Relaxed point defects in CdSiP2 (Pna21)

Each is one defect in a periodic cell, named by the atoms that it adds and removes. Nearby atoms may have rearranged, and its site needn't be the most stable one. Unless it was free, the lattice is the bulk crystal's, which may come from another functional.

Cd in place of one P atom (Cd25P47Si24, charge -1), relaxed in r2SCAN:
96
Lattice="6.6126 -8.0355 0 -6.6126 -8.0355 0 0 0 -19.2029" pbc="T T T"
Cd 1.334 -9.048 -19.182
Si 1.282 -5.023 -19.2
P 1.245 -12.867 -16.967
P -2.051 -7.227 -17.006
P 4.494 -7.185 -16.956
P 1.225 -4.825 -16.942
P -1.758 -10.901 -16.714
P -5.073 -9.199 -16.689
P -1.746 -2.759 -16.696
P 1.528 -9.216 -16.636
Cd -2.941 -4.965 -16.172
Cd 0.273 -15.066 -16.066
Si -2.915 -9.082 -16.078
Si 0.364 -11.043 -15.992
Si 3.67 -9.027 -15.977
Cd 0.308 -7.037 -15.994
Cd 3.611 -4.988 -15.964
Si 0.377 -2.967 -16.006
P -2.831 -8.832 -13.876
P 0.486 -3.143 -13.763
P 0.438 -11.2 -13.745
P 3.776 -8.828 -13.732
P -2.586 -5.106 -13.675
P 0.671 -14.848 -13.573
P 0.662 -6.816 -13.463
P 3.983 -5.163 -13.431
Si -3.724 -6.95 -13.071
Si -0.499 -4.967 -12.877
Si -0.456 -13.059 -12.821
Cd 2.832 -11.054 -12.82
Cd -0.511 -9.006 -12.767
Si 2.814 -6.997 -12.819
Cd -0.429 -0.952 -12.755
Cd -3.758 -10.962 -12.749
Cd -3.888 -7.314 -10.682
P -0.249 -12.879 -10.563
P 2.89 -7.201 -10.576
P -0.434 -4.753 -10.625
P 3.049 -10.804 -10.281
P -3.482 -11.052 -10.197
P -0.329 -9.094 -10.201
P -0.163 -1.182 -10.197
Si -1.289 -11.091 -9.62
Si 1.897 -8.986 -9.648
Cd 5.275 -6.98 -9.62
Cd 1.88 -5.118 -9.585
Si -1.386 -2.959 -9.635
Cd 2.202 -13.042 -9.463
Si -4.641 -9.26 -9.431
Cd -1.551 -6.684 -9.435
P 2.039 -8.875 -7.375
P -1.291 -3.226 -7.366
P -1.237 -11.271 -7.344
P -4.617 -8.986 -7.19
P 5.038 -6.866 -7.052
P 1.735 -13.29 -6.956
P 1.719 -5.237 -7.031
P -1.562 -6.897 -6.927
Si -0.399 -13.098 -6.361
Cd -3.604 -11.154 -6.356
Cd 2.949 -11.084 -6.427
Cd -0.319 -9.079 -6.409
Si 2.899 -7.05 -6.398
Si -0.42 -5.042 -6.364
Cd -0.408 -1.021 -6.384
Si -3.729 -7.096 -6.341
P 2.825 -7.241 -4.151
P -0.501 -12.893 -4.118
P -3.79 -7.245 -4.097
P -0.483 -4.837 -4.126
P 2.609 -10.875 -3.885
P -0.692 -9.25 -3.87
P -3.995 -10.899 -3.829
P -0.707 -1.206 -3.85
Cd 0.44 -15.088 -3.185
Si 0.468 -11.065 -3.221
Si -2.838 -9.072 -3.206
Si 3.76 -9.058 -3.209
Cd 0.447 -7.049 -3.212
Cd 3.744 -5.058 -3.177
Cd -2.867 -5.03 -3.2
Si 0.469 -3.02 -3.203
P 0.418 -11.228 -0.981
P -2.9 -8.878 -0.97
P 3.683 -8.861 -0.968
P 0.401 -3.197 -0.964
P 0.127 -14.897 -0.651
P 0.153 -6.86 -0.675
P -3.164 -5.195 -0.664
P 3.436 -5.203 -0.653
Si 1.284 -13.06 -0.018
Cd -1.944 -11.065 -0.045
Cd -5.266 -9.05 -0.019
Si -2.005 -7.034 -0.044
Si 4.578 -7.031 -0.007
Cd -1.959 -2.993 -0.031

Cd in place of one P atom (Cd25P47Si24, charge -3), loosely relaxed in r2SCAN:
96
Lattice="6.6126 -8.0355 0 -6.6126 -8.0355 0 0 0 -19.2029" pbc="T T T"
Cd -5.242 -9.011 -19.194
Cd 1.41 -9.037 -19.164
Cd -1.92 -2.951 -19.179
P 1.193 -12.889 -16.96
P -2.095 -7.222 -16.959
P 4.516 -7.227 -17.007
P 1.195 -4.85 -16.956
P -1.835 -10.886 -16.692
P 1.511 -9.259 -16.619
P -5.118 -9.221 -16.648
P -1.804 -2.809 -16.625
Cd 0.251 -15.087 -15.995
Si 0.299 -11.066 -15.992
Si -2.976 -9.065 -16
Cd 0.295 -7.076 -15.996
Cd -3.018 -4.985 -16.034
Cd 3.595 -5.049 -16.048
Si 0.337 -3.016 -15.983
Si 3.64 -9.033 -15.894
P 0.352 -11.268 -13.763
P -2.891 -8.921 -13.752
P 0.428 -3.227 -13.744
P 3.653 -9.033 -13.629
P 0.622 -14.921 -13.468
P 0.655 -6.899 -13.469
P -2.608 -5.303 -13.542
P 3.923 -5.315 -13.529
Si -0.573 -13.103 -12.826
Cd -3.793 -11.144 -12.786
Si -3.809 -7.075 -12.844
Si 2.788 -7.123 -12.765
Si -0.489 -5.072 -12.808
Cd 2.671 -11.304 -12.715
Cd -0.508 -9.069 -12.734
Cd -0.552 -1.056 -12.734
P -0.594 -12.922 -10.59
P -3.717 -7.14 -10.614
P -0.229 -4.855 -10.59
P 2.869 -7.171 -10.534
P -3.441 -10.852 -10.253
Cd 3.206 -10.797 -10.2
P -0.353 -9.059 -10.198
P 0.009 -1.182 -10.231
Cd 1.839 -13.005 -9.835
Si -1.3 -11.012 -9.638
Si -4.483 -8.975 -9.647
Si 1.816 -8.926 -9.61
Cd 5.248 -7.15 -9.593
Cd -1.44 -6.81 -9.57
Cd 2.09 -5 -9.582
Si -1.09 -3.025 -9.615
P -1.177 -11.218 -7.367
P -4.449 -8.793 -7.375
P 2.047 -8.76 -7.323
P -1.115 -3.177 -7.332
P 1.795 -13.231 -7.146
P -1.482 -6.773 -7.018
P 5.102 -6.839 -7.029
P 1.84 -5.152 -7.011
Cd 3.028 -11.028 -6.622
Si -0.306 -13.061 -6.413
Cd -3.558 -11.001 -6.441
Cd -0.308 -8.982 -6.407
Si 2.96 -6.982 -6.351
Si -3.634 -6.95 -6.401
Cd -0.229 -0.959 -6.435
Si -0.286 -4.968 -6.335
P -0.393 -12.84 -4.16
P -3.688 -7.149 -4.151
P 2.919 -7.151 -4.101
P -0.396 -4.815 -4.092
P 2.673 -10.807 -3.969
P -3.944 -10.795 -3.887
P -0.633 -9.197 -3.864
P -0.626 -1.164 -3.877
Cd 0.543 -15.042 -3.244
Si 0.554 -11.012 -3.237
Si -2.778 -8.982 -3.218
Si 3.832 -9.012 -3.225
Cd 0.533 -7.021 -3.174
Cd -2.8 -4.933 -3.198
Cd 3.839 -4.936 -3.213
Si 0.534 -2.971 -3.203
P 0.458 -11.201 -0.983
P -2.879 -8.834 -0.973
P 3.755 -8.823 -0.981
P 0.443 -3.16 -0.956
P 0.187 -14.868 -0.712
P -3.12 -5.157 -0.652
P 3.47 -5.159 -0.684
P 0.178 -6.854 -0.639
Si 1.319 -13.045 -0.014
Cd -1.92 -11.018 -0.031
Si -1.988 -7.013 -0.005
Si 4.656 -6.964 -0.034
Si 1.316 -5.003 -0.012

Cd in place of one P atom (Cd25P47Si24, charge +2, atomic moments summing to 0.5 μB), relaxed in r2SCAN:
96
Lattice="6.6126 -8.0355 0 -6.6126 -8.0355 0 0 0 -19.2029" pbc="T T T"
P 4.52 -7.199 -16.952
P 1.222 -4.823 -16.96
P 1.22 -12.86 -16.947
P -2.089 -7.19 -16.947
P -1.81 -10.843 -16.692
P -5.105 -9.204 -16.665
P 1.524 -9.216 -16.657
P -1.79 -2.822 -16.641
Cd 0.31 -7.04 -16.075
Cd 3.606 -4.983 -16.053
Cd 0.294 -15.073 -16.046
Si 0.322 -11.022 -16.042
Si -2.97 -9.031 -16.022
Si 3.661 -9.039 -16.002
Cd -3.003 -4.993 -16.018
Si 0.358 -2.993 -16.01
P 0.329 -11.198 -13.785
P -2.893 -8.851 -13.774
P 0.452 -3.184 -13.76
P 3.773 -8.839 -13.723
P 0.652 -14.867 -13.492
P 0.657 -6.85 -13.529
P 3.954 -5.21 -13.504
P -2.624 -5.204 -13.41
Cd 2.75 -11.09 -13.212
Si -0.523 -13.065 -12.858
Si -3.823 -7.035 -12.851
Cd -3.785 -11.055 -12.814
Cd -0.531 -8.986 -12.827
Si 2.782 -7.013 -12.845
Si -0.442 -5.022 -12.841
Cd -0.447 -1.003 -12.794
P -0.449 -12.826 -10.611
P -3.686 -7.246 -10.614
P 2.887 -7.209 -10.6
P -0.235 -4.935 -10.598
P -3.454 -10.892 -10.271
P -0.354 -9.119 -10.284
P -0.081 -1.182 -10.255
Cd 3.218 -10.796 -10.223
Si -1.321 -11.02 -9.585
Si -4.532 -9.053 -9.592
Si 1.726 -8.825 -9.595
Cd 5.246 -7.047 -9.599
Si -0.959 -3.119 -9.569
Cd 1.663 -13.459 -9.496
Cd -1.419 -6.897 -9.53
Cd 2.078 -5.034 -9.517
P 2.068 -8.812 -7.372
P -1.195 -11.209 -7.343
P -4.486 -8.837 -7.342
P -1.14 -3.201 -7.334
P 5.129 -6.833 -7.056
P 1.835 -13.199 -7.028
P -1.48 -6.833 -7.012
P 1.83 -5.177 -7.001
Si -0.336 -13.038 -6.376
Cd -3.571 -11.029 -6.362
Cd 3.05 -10.999 -6.419
Cd -0.298 -9.022 -6.356
Si -3.618 -7.011 -6.357
Si 2.992 -6.998 -6.37
Cd -0.259 -0.961 -6.39
Si -0.311 -5.028 -6.324
P -0.421 -12.864 -4.141
P -3.734 -7.191 -4.124
P 2.893 -7.208 -4.139
P -0.418 -4.833 -4.099
P 2.668 -10.845 -3.895
P -0.636 -1.182 -3.873
P -3.94 -10.843 -3.848
P -0.638 -9.207 -3.846
Cd 0.492 -15.061 -3.179
Si 0.524 -11.033 -3.219
Si -2.789 -9.017 -3.199
Si 3.832 -9.033 -3.216
Cd 0.516 -7.028 -3.165
Cd -2.812 -4.991 -3.176
Cd 3.809 -5.004 -3.181
Si 0.525 -2.993 -3.202
P 0.436 -11.21 -0.978
P 3.736 -8.855 -0.974
P -2.883 -8.836 -0.961
P 0.424 -3.169 -0.965
P 3.468 -5.181 -0.651
P 0.161 -14.88 -0.65
P 0.167 -6.844 -0.638
P -3.146 -5.166 -0.645
Si 1.303 -13.042 -0.012
Cd -1.937 -11.024 -0.049
Cd -5.245 -9.028 -0.016
Cd 1.377 -9.032 -0.016
Si -1.999 -6.998 -0.012
Si 4.611 -7.017 -0.018
Si 1.306 -5.001 -0.017
Cd -1.936 -2.988 -0.002

Cd in place of one P atom (Cd25P47Si24, charge -2, atomic moments summing to 0.4 μB), loosely relaxed in r2SCAN:
96
Lattice="6.6126 -8.0355 0 -6.6126 -8.0355 0 0 0 -19.2029" pbc="T T T"
Cd 1.338 -9.044 -19.179
Si 1.279 -5.016 -19.196
P 1.244 -12.865 -16.967
P -2.054 -7.229 -17.006
P 4.483 -7.184 -16.961
P 1.221 -4.821 -16.937
P -1.764 -10.902 -16.716
P -5.081 -9.197 -16.687
P -1.754 -2.762 -16.693
P 1.523 -9.219 -16.634
Cd 0.255 -15.058 -16.058
Si -2.923 -9.083 -16.073
Cd -2.944 -4.972 -16.149
Si 0.356 -11.045 -15.984
Si 3.665 -9.027 -15.97
Cd 0.303 -7.037 -15.981
Si 0.37 -2.964 -15.994
Cd 3.607 -4.988 -15.949
P -2.839 -8.812 -13.875
P 0.481 -3.138 -13.752
P 0.425 -11.192 -13.736
P 3.778 -8.828 -13.728
P -2.587 -5.109 -13.657
P 0.663 -14.847 -13.581
P 0.662 -6.816 -13.458
P 3.976 -5.156 -13.422
Si -3.742 -6.94 -13.034
Si -0.496 -4.967 -12.856
Si -0.461 -13.059 -12.81
Cd 2.827 -11.058 -12.809
Si 2.815 -6.998 -12.809
Cd -3.757 -10.942 -12.736
Cd -0.534 -8.989 -12.729
Cd -0.422 -0.943 -12.714
Cd -3.852 -7.315 -10.669
P -0.287 -12.858 -10.554
P 2.897 -7.225 -10.571
P -0.406 -4.777 -10.612
P 3.075 -10.873 -10.274
P -3.499 -11.002 -10.186
P -0.269 -9.106 -10.183
P -0.202 -1.191 -10.16
Si 1.943 -9.044 -9.651
Si -1.311 -11.064 -9.634
Cd 5.281 -6.97 -9.624
Cd 1.92 -5.112 -9.602
Si -1.39 -3.003 -9.642
Cd 2.145 -13.083 -9.49
Cd -1.542 -6.766 -9.5
Si -4.675 -9.214 -9.445
P -1.239 -11.268 -7.352
P 2.054 -8.882 -7.379
P -1.281 -3.243 -7.37
P -4.616 -8.973 -7.2
P 1.734 -13.281 -6.965
P -1.556 -6.89 -6.962
P 5.045 -6.865 -7.048
P 1.726 -5.242 -7.037
Si -0.397 -13.091 -6.368
Cd -3.608 -11.148 -6.375
Cd 2.96 -11.087 -6.439
Cd -0.319 -9.067 -6.437
Si -3.72 -7.086 -6.363
Si 2.905 -7.053 -6.401
Si -0.415 -5.058 -6.37
Cd -0.403 -1.03 -6.401
P 2.828 -7.24 -4.151
P -0.502 -12.89 -4.12
P -3.783 -7.24 -4.113
P -0.47 -4.838 -4.128
P 2.612 -10.877 -3.89
P -0.691 -9.249 -3.881
P -0.706 -1.208 -3.855
P -3.992 -10.894 -3.837
Cd 0.445 -15.087 -3.198
Si 0.47 -11.063 -3.227
Si -2.835 -9.067 -3.215
Si 3.762 -9.061 -3.214
Cd 0.449 -7.051 -3.215
Cd 3.743 -5.054 -3.18
Cd -2.855 -5.031 -3.206
Si 0.474 -3.018 -3.202
P 0.417 -11.22 -0.984
P -2.897 -8.873 -0.976
P 3.686 -8.858 -0.972
P 0.402 -3.187 -0.961
P 0.127 -14.891 -0.658
P 0.155 -6.855 -0.674
P -3.167 -5.194 -0.666
P 3.431 -5.2 -0.653
Si 1.281 -13.052 -0.018
Cd -1.945 -11.062 -0.044
Cd -5.263 -9.04 -0.015
Si -2.004 -7.03 -0.042
Si 4.576 -7.027 -0.009
Cd -1.96 -2.991 -0.028

Cd in place of one Si atom (Cd25P48Si23, charge -2), loosely relaxed in r2SCAN:
96
Lattice="6.6126 -8.0355 0 -6.6126 -8.0355 0 0 0 -19.2029" pbc="T T T"
Cd -1.973 -10.932 -19.183
Cd -1.984 -7.023 -19.196
Cd -1.954 -3.007 -19.195
P 1.2 -12.84 -16.97
P 4.537 -7.217 -16.965
P 1.235 -4.849 -16.981
P -2.074 -7.218 -16.699
P -1.796 -10.829 -16.609
P -5.069 -9.229 -16.638
P 1.542 -9.225 -16.648
P -1.775 -2.846 -16.628
Cd 0.325 -15.079 -16.059
Cd 3.618 -4.995 -16.052
Si 0.349 -11.03 -15.988
Si 3.675 -9.055 -15.997
Cd 0.317 -7.056 -16.002
Cd -3.037 -5.011 -15.992
Si 0.379 -3.018 -16.008
Si -2.949 -9.021 -15.874
P 0.435 -11.217 -13.734
P 3.75 -8.857 -13.74
P 0.428 -3.216 -13.747
P -2.929 -8.92 -13.624
P 0.664 -14.87 -13.486
P 0.67 -6.848 -13.454
P 3.97 -5.218 -13.489
P -2.667 -5.209 -13.422
Si -0.501 -13.056 -12.827
Cd 2.81 -11.045 -12.787
Cd -0.514 -9.024 -12.799
Si -3.816 -7.038 -12.787
Si 2.815 -7.032 -12.813
Si -0.515 -5.038 -12.817
Cd -0.473 -0.999 -12.822
Cd -3.835 -11.122 -12.739
P -0.421 -12.878 -10.578
P 2.907 -7.221 -10.566
P -0.42 -4.842 -10.571
P -3.748 -7.208 -10.544
P -0.158 -9.21 -10.255
P -0.156 -1.185 -10.272
P -3.467 -10.899 -10.213
P 3.146 -10.877 -10.244
Cd 1.931 -13.063 -9.586
Si -1.294 -11.052 -9.603
Si -4.616 -9.054 -9.603
Si 2.003 -9.042 -9.601
Cd -1.377 -7.02 -9.609
Cd 5.268 -7.026 -9.6
Cd 1.93 -5.063 -9.602
Si -1.3 -3.015 -9.605
P -4.542 -8.86 -7.356
P -1.214 -11.233 -7.346
P 2.079 -8.858 -7.347
P -1.218 -3.203 -7.349
P -1.536 -6.854 -7.066
P 5.101 -6.846 -7.054
P 1.767 -5.241 -7.062
P 1.784 -13.242 -7.039
Cd -3.627 -11.091 -6.475
Si -0.352 -13.062 -6.367
Cd 3.006 -11.061 -6.407
Cd -0.307 -9.019 -6.39
Si -3.669 -7.032 -6.38
Si 2.965 -7.029 -6.381
Si -0.369 -5.046 -6.378
Cd -0.303 -0.996 -6.389
P -3.76 -7.255 -4.158
P -0.426 -12.865 -4.128
P 2.891 -7.203 -4.149
P -0.499 -4.864 -4.146
P -4.01 -10.935 -3.979
P 2.63 -10.824 -3.895
P -0.697 -9.213 -3.887
P -0.643 -1.205 -3.875
Cd 0.496 -15.076 -3.154
Si 0.487 -10.998 -3.217
Si -2.873 -9.138 -3.245
Si 3.825 -9.033 -3.22
Cd 0.509 -7.033 -3.181
Cd -2.9 -5.019 -3.176
Cd 3.802 -5.004 -3.162
Si 0.489 -3.053 -3.223
P -3.035 -8.985 -1.094
P 0.346 -11.118 -0.98
P 3.832 -8.847 -0.983
P 0.404 -3.244 -0.984
P 0.405 -6.87 -0.698
P -3.266 -5.004 -0.695
P 0.189 -14.843 -0.627
P 3.581 -5.121 -0.628
Si 1.273 -12.928 -0.057
Si 1.403 -5.046 -0.066
Cd -5.293 -9.072 -0.03
Cd 1.477 -9.037 -0.019
Si 4.648 -6.992 -0.037

Cd in place of one Si atom (Cd25P48Si23, charge -1, atomic moments summing to 0.5 μB), relaxed in r2SCAN:
96
Lattice="6.6126 -8.0355 0 -6.6126 -8.0355 0 0 0 -19.2029" pbc="T T T"
Cd -1.955 -10.977 -19.162
Cd -5.242 -9.067 -19.2
Cd 1.441 -9.046 -19.198
Cd -1.933 -2.955 -19.184
P 4.536 -7.207 -16.956
P 1.235 -4.843 -16.97
P 1.211 -12.85 -16.943
P -2.092 -7.211 -16.726
P -1.799 -10.83 -16.605
P -5.076 -9.225 -16.628
P 1.527 -9.216 -16.642
P -1.785 -2.836 -16.628
Cd 0.317 -15.08 -16.032
Si 0.347 -11.03 -15.98
Si 3.667 -9.044 -15.99
Cd 0.305 -7.041 -15.992
Cd -3.022 -5.003 -15.961
Cd 3.616 -4.993 -16.028
Si 0.369 -3.013 -15.997
Si -2.953 -9.018 -15.871
P 0.431 -11.218 -13.732
P 3.745 -8.857 -13.74
P 0.426 -3.21 -13.743
P -2.923 -8.911 -13.627
P 0.657 -14.873 -13.476
P 0.662 -6.847 -13.453
P 3.966 -5.216 -13.48
P -2.669 -5.206 -13.411
Si -0.503 -13.057 -12.822
Cd 2.806 -11.043 -12.78
Cd -0.512 -9.025 -12.789
Si -3.82 -7.036 -12.783
Si 2.809 -7.033 -12.812
Si -0.516 -5.034 -12.812
Cd -0.48 -1 -12.811
Cd -3.832 -11.114 -12.739
P -0.423 -12.878 -10.575
P 2.902 -7.221 -10.567
P -0.421 -4.845 -10.569
P -3.747 -7.21 -10.542
P -0.159 -9.21 -10.251
P -0.156 -1.185 -10.266
P -3.467 -10.9 -10.215
P 3.145 -10.882 -10.242
Cd 1.93 -13.065 -9.59
Si -1.296 -11.052 -9.603
Si -4.615 -9.056 -9.604
Si 2.002 -9.046 -9.606
Cd -1.377 -7.023 -9.608
Cd 5.265 -7.028 -9.608
Cd 1.93 -5.062 -9.609
Si -1.301 -3.016 -9.607
P -4.547 -8.863 -7.354
P 2.08 -8.861 -7.351
P -1.213 -11.237 -7.345
P -1.22 -3.202 -7.35
P -1.538 -6.858 -7.06
P 5.098 -6.85 -7.059
P 1.765 -5.24 -7.065
P 1.783 -13.244 -7.039
Cd -3.626 -11.095 -6.495
Si -0.354 -13.068 -6.375
Cd 3.004 -11.064 -6.422
Cd -0.305 -9.022 -6.405
Si -3.673 -7.034 -6.386
Si 2.962 -7.03 -6.397
Si -0.37 -5.046 -6.389
Cd -0.309 -0.994 -6.398
P -3.759 -7.261 -4.157
P 2.889 -7.206 -4.162
P -0.493 -4.86 -4.152
P -0.434 -12.874 -4.132
P -4.014 -10.939 -3.991
P 2.631 -10.834 -3.897
P -0.685 -9.221 -3.89
P -0.652 -1.199 -3.871
Si -2.864 -9.147 -3.275
Cd 0.493 -15.075 -3.169
Si 0.488 -11.017 -3.228
Si 3.812 -9.034 -3.228
Cd 0.514 -7.03 -3.223
Cd -2.887 -5.03 -3.21
Cd 3.796 -5.008 -3.183
Si 0.488 -3.043 -3.234
P -2.968 -9.014 -1.104
P 0.378 -11.148 -0.977
P 3.786 -8.832 -0.984
P 0.422 -3.209 -0.984
P 0.417 -6.844 -0.727
P -3.249 -4.954 -0.712
P 0.205 -14.867 -0.634
P 3.58 -5.143 -0.644
Si 1.276 -12.964 -0.012
Cd -1.998 -7.024 -0.007
Si 4.65 -7.004 -0.019
Si 1.396 -5.009 -0.041

Si in place of one Cd atom (Cd23P48Si25, charge +2), relaxed in r2SCAN:
96
Lattice="6.6126 -8.0355 0 -6.6126 -8.0355 0 0 0 -19.2029" pbc="T T T"
P -2.026 -7.185 -16.973
P 1.275 -4.748 -16.964
P 1.166 -13.034 -16.903
P 4.755 -7.206 -16.846
P -1.807 -10.826 -16.686
P 1.574 -9.264 -16.682
P -1.803 -2.836 -16.663
P -5.171 -9.033 -16.637
Si 0.335 -15.062 -16.03
Si 0.321 -11.044 -15.955
Si -2.937 -8.97 -15.992
Cd 0.356 -7.029 -16.031
Cd -2.986 -5.028 -16.018
Cd 3.645 -4.979 -16.015
Si 0.312 -2.965 -15.966
Si 3.697 -9.073 -15.921
P -2.872 -8.876 -13.764
P 0.58 -14.908 -13.705
P 0.414 -11.227 -13.736
P 3.718 -8.874 -13.698
P 0.423 -3.192 -13.743
P 0.636 -6.847 -13.5
P -2.682 -5.203 -13.499
P 3.907 -5.213 -13.496
Si -0.572 -13.054 -12.879
Si -3.823 -7.048 -12.91
Cd -3.82 -11.058 -12.776
Cd 2.788 -11.075 -12.751
Cd -0.495 -9.018 -12.771
Si 2.767 -7.036 -12.8
Si -0.53 -5.034 -12.828
Cd -0.518 -1.021 -12.78
P -3.824 -7.205 -10.664
P -0.424 -12.925 -10.628
P 2.853 -7.206 -10.565
P -0.452 -4.855 -10.591
P -3.488 -10.899 -10.266
P -0.196 -9.217 -10.256
P -0.182 -1.174 -10.27
P 3.114 -10.88 -10.241
Cd 1.92 -13.07 -9.592
Si -1.314 -11.081 -9.65
Si -4.629 -9.053 -9.639
Si 1.97 -9.04 -9.602
Cd -1.441 -7.023 -9.641
Cd 5.214 -7.03 -9.597
Cd 1.901 -5.04 -9.59
Si -1.327 -3.02 -9.624
P -1.22 -11.246 -7.384
P -4.532 -8.856 -7.377
P -1.227 -3.198 -7.365
P 2.068 -8.857 -7.343
P -1.526 -6.854 -7.081
P 5.089 -6.853 -7.053
P 1.788 -13.24 -7.046
P 1.786 -5.203 -7.042
Si -0.358 -13.067 -6.403
Cd -3.605 -11.06 -6.435
Cd 3.001 -11.059 -6.418
Cd -0.323 -9.032 -6.424
Si -3.655 -7.026 -6.407
Si 2.952 -7.023 -6.389
Si -0.36 -5.032 -6.404
Cd -0.306 -0.993 -6.436
P -0.434 -12.871 -4.151
P -3.718 -7.214 -4.156
P 2.882 -7.206 -4.134
P -0.445 -4.845 -4.15
P -3.948 -10.872 -3.883
P 2.665 -10.851 -3.866
P -0.643 -9.234 -3.87
P -0.647 -1.197 -3.89
Cd 0.504 -15.078 -3.285
Si 0.523 -11.053 -3.223
Si -2.794 -9.048 -3.235
Si 3.828 -9.028 -3.218
Cd 0.495 -7.036 -3.221
Cd -2.823 -5.006 -3.202
Cd 3.809 -5.017 -3.186
Si 0.515 -3.014 -3.245
P 0.454 -11.246 -0.955
P -2.864 -8.862 -0.978
P 0.45 -3.194 -0.984
P 3.766 -8.85 -0.947
P 0.191 -14.918 -0.718
P 0.185 -6.855 -0.66
P -3.135 -5.186 -0.634
P 3.505 -5.205 -0.611
Cd -5.227 -9.043 -0.056
Si 1.312 -13.115 -0.038
Cd -1.91 -11.033 -0.048
Cd 1.392 -9.044 -0.047
Si -1.976 -7.025 -0.038
Si 4.692 -7.021 -0.013
Si 1.325 -5.016 -0.024
Cd -1.908 -3.001 -0.039

Si in place of one Cd atom (Cd23P48Si25, charge +1, atomic moments summing to 0.4 μB), loosely relaxed in r2SCAN:
96
Lattice="6.6126 -8.0355 0 -6.6126 -8.0355 0 0 0 -19.2029" pbc="T T T"
Si 1.3 -13.081 -19.197
Cd -5.237 -9.076 -19.188
Si 4.692 -7.032 -19.184
P -2.092 -7.194 -16.956
P 1.264 -4.857 -16.966
P 1.112 -12.898 -16.9
P 4.79 -7.206 -16.843
P -1.799 -10.806 -16.671
P 1.611 -9.169 -16.673
P -5.166 -9.195 -16.598
P -1.788 -2.845 -16.646
Si 0.446 -15.044 -16.14
Si 0.351 -10.948 -15.993
Si -2.982 -9.019 -15.995
Cd 0.295 -7.045 -16.018
Cd -3.05 -5.004 -16.034
Cd 3.661 -4.986 -16.033
Si 0.345 -3.059 -15.973
Si 3.736 -9.041 -15.936
P 0.598 -14.884 -13.758
P 0.43 -11.197 -13.761
P -2.871 -8.87 -13.764
P 3.739 -8.863 -13.704
P 0.428 -3.214 -13.74
P 0.643 -6.845 -13.489
P -2.673 -5.204 -13.507
P 3.92 -5.2 -13.502
Si -0.542 -13.044 -12.922
Si -3.835 -7.039 -12.929
Cd -3.814 -11.051 -12.783
Cd 2.802 -11.065 -12.775
Cd -0.494 -9.018 -12.777
Si 2.784 -7.027 -12.813
Si -0.527 -5.036 -12.822
Cd -0.479 -0.996 -12.83
P -0.415 -12.914 -10.654
P -3.817 -7.198 -10.673
P 2.865 -7.199 -10.571
P -0.449 -4.851 -10.583
P -3.478 -10.891 -10.263
P 3.123 -10.874 -10.251
P -0.187 -9.21 -10.254
P -0.169 -1.168 -10.294
Si -1.302 -11.08 -9.657
Cd 1.921 -13.064 -9.604
Si -4.622 -9.044 -9.646
Si 1.98 -9.034 -9.609
Cd -1.442 -7.019 -9.646
Cd 5.232 -7.021 -9.615
Cd 1.91 -5.034 -9.596
Si -1.318 -3.008 -9.633
P -1.22 -11.25 -7.387
P -4.532 -8.854 -7.38
P -1.225 -3.191 -7.37
P 2.072 -8.857 -7.347
P -1.53 -6.853 -7.08
P 5.091 -6.852 -7.059
P 1.788 -13.241 -7.05
P 1.784 -5.205 -7.042
Si -0.356 -13.068 -6.397
Cd -3.606 -11.059 -6.432
Cd 3.003 -11.059 -6.414
Cd -0.322 -9.034 -6.428
Si -3.658 -7.027 -6.401
Si 2.954 -7.024 -6.389
Si -0.363 -5.03 -6.406
Cd -0.304 -0.99 -6.423
P -3.733 -7.221 -4.151
P -0.455 -4.848 -4.153
P -0.437 -12.882 -4.144
P 2.874 -7.213 -4.136
P -3.956 -10.88 -3.882
P 2.656 -10.853 -3.863
P -0.657 -9.242 -3.878
P -0.65 -1.2 -3.877
Cd 0.497 -15.081 -3.225
Si 0.511 -11.056 -3.215
Si -2.806 -9.053 -3.227
Si 3.822 -9.032 -3.205
Cd 0.48 -7.044 -3.219
Cd -2.833 -5.014 -3.186
Cd 3.803 -5.027 -3.171
Si 0.508 -3.024 -3.233
P 0.43 -11.24 -0.954
P -2.892 -8.865 -0.976
P 0.442 -3.209 -0.977
P 3.761 -8.855 -0.939
P 0.205 -14.921 -0.663
P 0.156 -6.873 -0.668
P -3.15 -5.187 -0.629
P 3.496 -5.22 -0.606
Cd -1.936 -11.033 -0.024
Cd 1.383 -9.046 -0.028
Si -2.003 -7.032 -0.019
Si 1.311 -5.045 -0.022
Cd -1.916 -3.007 -0.011
